Relaxed surfaces of LiY5Al3 (P63/mcm)

Miller indices refer to the conventional cell with roughly a = 9.0 Å, c = 6.5 Å. A slab's termination, or an adsorbate's site, needn't be the most stable one. Unless it was free, the lattice is the bulk crystal's, which may come from another functional.

A (10-10) slab (12 Al, 4 Li and 20 Y atoms, net moment 3.8 μB), relaxed in r2SCAN with the first 12 atoms held:
36
Lattice="6.575 0 0 0 9.0285 0 0 0 28.5856" pbc="T T F"
Al 4.931 1.269 13.117
Y 1.644 1.798 13.117
Li 0 4.514 13.117
Li 3.288 4.514 13.117
Y 4.931 7.23 13.117
Al 1.644 7.76 13.117
Y 4.931 3.156 15.469
Y 1.644 5.872 15.469
Y 0 0 15.723
Y 3.288 0 15.723
Al 1.644 2.892 15.927
Al 4.931 6.137 15.927
Y 1.644 1.272 7.567
Y 4.931 7.757 7.567
Y 0 4.514 8.048
Y 3.288 4.514 8.048
Al 4.931 1.708 8.13
Al 1.644 7.32 8.13
Al 1.644 2.858 10.255
Al 4.931 6.171 10.255
Y 0 0 10.427
Y 3.288 0 10.427
Y 4.931 3.197 10.807
Y 1.644 5.832 10.807
Al 4.931 1.661 18.259
Al 1.644 7.367 18.259
Y 0 4.514 18.403
Y 3.288 4.514 18.403
Y 1.644 1.35 18.453
Y 4.931 7.679 18.453
Li 0 0 20.686
Li 3.288 0 20.686
Al 1.644 3.044 20.821
Al 4.931 5.984 20.821
Y 4.931 2.982 21.039
Y 1.644 6.047 21.039

A (10-10) slab (12 Al, 4 Li and 20 Y atoms, net moment 3.7 μB), relaxed in r2SCAN with the first 18 atoms held:
36
Lattice="6.575 0 0 0 9.0285 0 0 0 28.5856" pbc="T T F"
Y 1.644 1.272 6.317
Y 4.931 7.757 6.317
Y 0 4.514 6.798
Y 3.288 4.514 6.798
Al 4.931 1.708 6.88
Al 1.644 7.32 6.88
Al 1.644 2.858 9.005
Al 4.931 6.171 9.005
Y 0 0 9.177
Y 3.288 0 9.177
Y 4.931 3.197 9.557
Y 1.644 5.832 9.557
Al 4.931 1.269 11.867
Y 1.644 1.798 11.867
Li 0 4.514 11.867
Li 3.288 4.514 11.867
Y 4.931 7.23 11.867
Al 1.644 7.76 11.867
Y 4.931 3.106 14.266
Y 1.644 5.923 14.266
Y 0 0 14.432
Y 3.288 0 14.432
Al 1.644 2.961 14.592
Al 4.931 6.068 14.592
Al 4.931 1.638 17.021
Al 1.644 7.391 17.021
Y 1.644 1.382 17.115
Y 0 4.514 17.15
Y 3.288 4.514 17.15
Y 4.931 7.647 17.115
Li 0 0 19.331
Li 3.288 0 19.331
Al 1.644 3.03 19.529
Al 4.931 5.999 19.529
Y 4.931 2.996 19.78
Y 1.644 6.033 19.78

A (10-10) slab (12 Al, 4 Li and 20 Y atoms, net moment 3.7 μB), relaxed in r2SCAN with the first 18 atoms held:
36
Lattice="6.575 0 0 0 9.0285 0 0 0 28.5856" pbc="T T F"
Y 4.931 2.982 6.297
Y 1.644 6.047 6.297
Al 1.644 3.044 6.514
Al 4.931 5.984 6.514
Li 0 0 6.649
Li 3.288 0 6.649
Y 1.644 1.35 8.882
Y 0 4.514 8.932
Y 3.288 4.514 8.932
Y 4.931 7.679 8.882
Al 4.931 1.661 9.076
Al 1.644 7.367 9.076
Al 1.644 2.892 11.408
Al 4.931 6.137 11.408
Y 0 0 11.613
Y 3.288 0 11.613
Y 4.931 3.156 11.867
Y 1.644 5.872 11.867
Li 0 4.514 14.103
Li 3.288 4.514 14.103
Al 4.931 1.263 14.201
Y 1.644 1.798 14.239
Y 4.931 7.231 14.239
Al 1.644 7.766 14.201
Y 4.931 3.217 16.49
Y 1.644 5.811 16.49
Y 0 0 16.913
Y 3.288 0 16.913
Al 1.644 2.846 17.096
Al 4.931 6.182 17.096
Al 4.931 1.715 19.184
Al 1.644 7.314 19.184
Y 0 4.514 19.274
Y 3.288 4.514 19.274
Y 1.644 1.262 19.778
Y 4.931 7.767 19.778

A (10-10) slab with F added as an adsorbate (12 Al, 1 F, 4 Li and 20 Y atoms, net moment 2.4 μB), relaxed in r2SCAN with the first 18 atoms held:
37
Lattice="6.575 0 0 0 9.0285 0 0 0 28.5856" pbc="T T F"
Y 4.931 2.982 6.297
Y 1.644 6.047 6.297
Al 1.644 3.044 6.514
Al 4.931 5.984 6.514
Li 0 0 6.649
Li 3.288 0 6.649
Y 1.644 1.35 8.882
Y 0 4.514 8.932
Y 3.288 4.514 8.932
Y 4.931 7.679 8.882
Al 4.931 1.661 9.076
Al 1.644 7.367 9.076
Al 1.644 2.892 11.408
Al 4.931 6.137 11.408
Y 0 0 11.613
Y 3.288 0 11.613
Y 4.931 3.156 11.867
Y 1.644 5.872 11.867
Li 3.313 4.53 14.121
Li 6.549 4.53 14.121
Al 4.931 1.277 14.209
Y 1.644 1.808 14.248
Y 4.931 7.255 14.222
Al 1.644 7.765 14.21
Y 4.931 3.2 16.523
Y 1.644 5.784 16.496
Y 0.003 9.002 16.925
Y 3.285 9.002 16.925
Al 4.931 6.165 17.041
Al 1.644 2.827 17.124
Al 4.931 1.682 19.198
Al 1.644 7.294 19.172
Y 3.292 4.483 19.317
Y 6.57 4.483 19.317
Y 1.644 1.234 19.786
Y 4.931 7.707 19.782
F 4.931 5.575 20.553
